Relaxed point defects in ScCoMn (Cmcm)

Each is one defect in a periodic cell, named by the atoms that it adds and removes. Nearby atoms may have rearranged, and its site needn't be the most stable one. Unless it was free, the lattice is the bulk crystal's, which may come from another functional.

One Sc vacancy (Co16Mn16Sc15, net moment 63.8 μB), relaxed in r2SCAN:
47
Lattice="-5.3246 0 8.1165 -5.3246 0 -8.1165 5.3246 -8.4162 0" pbc="T T T"
Mn -1.365 -7.8 -6.083
Co -2.746 -5.606 -6.072
Mn -4.018 -3.515 -6.072
Co -5.325 -1.403 -6.092
Sc 0 -5.698 -4.681
Sc -2.665 -1.461 -4.541
Co -2.677 -4.207 -4.072
Co 0 -8.363 -4.046
Sc -2.657 -6.95 -3.573
Sc -5.325 -2.701 -3.547
Mn -1.335 -4.871 -2.059
Mn 1.335 -4.871 -2.059
Mn -3.985 -4.849 -2.07
Co 0 -6.98 -2.045
Co -2.664 -2.786 -2.021
Mn -1.338 -0.672 -2.039
Mn -6.664 -0.629 -1.991
Mn -3.985 -0.629 -1.991
Sc 0 -2.749 -0.487
Sc -2.855 -6.856 -0.419
Sc 2.855 -6.856 -0.419
Sc -5.325 -2.858 -0.427
Co -2.576 -4.173 0.009
Co 2.576 -4.173 0.009
Co -5.325 -0.021 0.008
Sc 0 -5.712 0.458
Sc -7.976 -1.456 0.474
Sc -2.674 -1.456 0.474
Mn -3.959 -7.8 2.033
Mn -1.338 -7.778 2.018
Mn 1.338 -7.778 2.018
Co -2.578 -5.606 2.044
Mn -6.704 -3.547 2.037
Mn -3.945 -3.547 2.037
Mn -1.306 -3.515 2.044
Co -5.325 -1.46 1.995
Sc 0 -5.671 3.574
Sc -2.66 -1.461 3.576
Co -2.648 -4.207 4.044
Co -5.325 -0.03 4.037
Sc -2.668 -6.95 4.543
Sc -5.325 -2.773 4.515
Co 0 -7.042 6.03
Mn -1.34 -4.849 6.046
Co -2.66 -2.786 6.096
Mn -3.987 -0.672 6.078
Co -5.325 -0.028 8.066

One Mn vacancy (Co16Mn15Sc16, net moment 58.6 μB), relaxed in r2SCAN:
47
Lattice="-5.3246 0 8.1165 -5.3246 0 -8.1165 5.3246 -8.4162 0" pbc="T T T"
Co -5.266 -0.041 -8.066
Mn -1.374 -7.788 -6.087
Co -2.661 -5.645 -6.087
Mn -3.991 -3.557 -6.087
Co -5.298 -1.424 -6.087
Sc 0.024 -5.711 -4.549
Sc -2.678 -1.486 -4.515
Co -2.664 -4.205 -4.057
Co -5.266 -0.041 -4.108
Sc -2.654 -6.932 -3.586
Sc -5.327 -2.729 -3.579
Co 0.011 -6.972 -2.063
Mn -6.657 -0.626 -2.051
Mn -3.992 -4.845 -2.023
Mn -1.322 -4.843 -2.037
Mn 1.333 -4.845 -2.036
Co -2.662 -2.768 -2.02
Mn -3.986 -0.628 -2.03
Mn -1.332 -0.626 -2.007
Sc -2.645 -6.937 -0.506
Sc 2.67 -6.932 -0.472
Sc -5.33 -2.734 -0.482
Sc -0.003 -2.729 -0.48
Co -0.027 -8.408 -0.006
Co -2.662 -4.216 0.007
Sc -5.301 -5.711 0.49
Sc -0.003 -5.677 0.474
Sc -8.003 -1.486 0.457
Sc -2.674 -1.472 0.485
Mn -1.332 -7.756 2.029
Mn 1.322 -7.777 2.029
Co -2.681 -5.603 2.029
Mn -6.653 -3.576 2.029
Mn -4.011 -3.553 2.029
Mn -1.314 -3.545 2.029
Co -5.365 -1.429 2.029
Sc -0.003 -5.677 3.584
Sc -2.674 -1.472 3.574
Co -0.027 -8.408 4.064
Co -2.662 -4.216 4.051
Sc -5.33 -2.734 4.54
Sc -2.645 -6.937 4.565
Co 0.011 -6.972 6.121
Mn -1.322 -4.843 6.095
Co -2.662 -2.768 6.079
Mn -3.986 -0.628 6.089
Co -2.664 -4.205 8.115

One Co vacancy (Co15Mn16Sc16, net moment 60.6 μB), relaxed in r2SCAN:
47
Lattice="-5.3246 0 8.1165 -5.3246 0 -8.1165 5.3246 -8.4162 0" pbc="T T T"
Mn -1.331 -7.811 -6.087
Co -2.671 -5.696 -6.087
Mn -4.003 -3.606 -6.087
Co -5.325 -1.468 -6.087
Sc 0 -5.689 -4.536
Sc -2.728 -1.488 -4.513
Co -2.671 -4.209 -4.052
Co -5.325 -0.019 -4.052
Sc -2.654 -6.95 -3.581
Sc -5.325 -2.759 -3.554
Co 0 -6.973 -2.06
Mn -1.332 -0.644 -2.061
Mn -3.996 -4.85 -2.016
Mn -1.329 -4.85 -2.042
Mn 1.329 -4.85 -2.042
Co -2.662 -2.78 -2.029
Mn -6.657 -0.644 -1.998
Mn -3.993 -0.644 -1.998
Sc -2.671 -6.95 -0.477
Sc 2.671 -6.95 -0.477
Sc 0 -2.759 -0.505
Sc -5.325 -2.722 -0.468
Co 0 -8.403 0.001
Co -2.654 -4.209 -0.007
Co 2.654 -4.209 -0.007
Co 0 -0.019 -0.006
Sc -5.325 -5.689 0.478
Sc 0 -5.723 0.475
Sc -8.053 -1.488 0.455
Sc -2.596 -1.488 0.455
Mn -3.994 -7.811 2.029
Mn -1.345 -7.83 2.029
Mn 1.345 -7.83 2.029
Co -2.654 -5.696 2.029
Mn -6.688 -3.647 2.029
Mn -3.961 -3.647 2.029
Mn -1.322 -3.606 2.029
Sc 0 -5.723 3.583
Sc -2.596 -1.488 3.604
Co 0 -8.403 4.057
Co -2.654 -4.209 4.065
Sc -2.671 -6.95 4.535
Sc -5.325 -2.722 4.526
Co 0 -6.973 6.118
Mn -1.329 -4.85 6.1
Co -2.662 -2.78 6.087
Mn -3.993 -0.644 6.056
